Relaxed point defects in Mg2TeSe (R3m)

Each is one defect in a periodic cell, named by the atoms that it adds and removes. Nearby atoms may have rearranged, and its site needn't be the most stable one. Unless it was free, the lattice is the bulk crystal's, which may come from another functional.

One interstitial Co atom (CoMg32Se16Te16, net moment 3 μB), relaxed in r2SCAN+rVV10 with the lattice free:
65
Lattice="-8.7227 -5.0361 -7.1954 0 -10.0721 7.1954 -17.4454 -10.0722 7.1954" pbc="T T T"
Mg -10.77 -6.368 -3.908
Co -8.72 -7.552 -2.33
Te -13.101 -10.081 -1.119
Te -8.72 -9.999 -1.052
Te -10.839 -6.329 -1.052
Te -6.601 -6.329 -1.052
Mg -21.84 -15.127 0.036
Mg -17.442 -15.111 0.032
Mg -13.045 -15.127 0.036
Mg -15.257 -11.327 0.032
Mg -10.921 -11.302 -0.011
Mg -13.068 -7.584 -0.011
Mg -8.72 -7.552 0.303
Se -8.72 -14.993 2.506
Se -2.276 -3.832 2.506
Se -21.87 -15.145 2.603
Se -17.442 -15.111 2.598
Se -13.014 -15.145 2.603
Se -15.257 -11.326 2.598
Se -10.92 -11.303 2.558
Se -6.519 -11.303 2.558
Se -13.068 -7.583 2.558
Se -4.371 -7.583 2.558
Se -8.72 -7.552 2.799
Mg -24.115 -16.441 3.287
Mg -19.65 -16.363 3.315
Mg -15.235 -16.363 3.315
Mg -21.815 -12.613 3.315
Mg -17.442 -12.588 3.342
Mg -13.07 -12.613 3.315
Mg -8.72 -12.522 3.283
Mg -4.415 -5.067 3.284
Mg -10.941 -8.835 3.409
Mg -6.498 -8.835 3.409
Te -21.784 -20.153 6.076
Te -19.642 -16.389 6.099
Te -15.242 -16.389 6.099
Te -17.442 -12.588 6.136
Te -13.051 -12.593 6.099
Te -8.72 -12.566 6.076
Te -4.388 -12.593 6.099
Te -2.188 -8.783 6.099
Te -17.442 -20.118 6.187
Te -10.921 -8.823 6.187
Te -6.518 -8.823 6.187
Mg -19.654 -13.865 7.148
Mg -15.231 -13.865 7.148
Mg -23.963 -21.374 7.184
Mg -19.627 -21.399 7.227
Mg -21.817 -17.656 7.184
Mg -17.442 -17.582 7.231
Mg -10.866 -13.843 7.184
Mg -6.573 -13.843 7.184
Se -15.164 -13.904 9.702
Se -19.628 -21.399 9.793
Se -17.442 -17.547 9.799
Se -10.867 -13.843 9.753
Se -6.572 -13.843 9.753
Mg -19.607 -18.861 10.511
Mg -15.277 -18.861 10.511
Mg -13.024 -15.139 10.479
Mg -17.442 -14.955 10.483
Mg -8.72 -15.059 10.604
Te -15.251 -18.855 13.295
Mg -17.442 -20.106 14.344
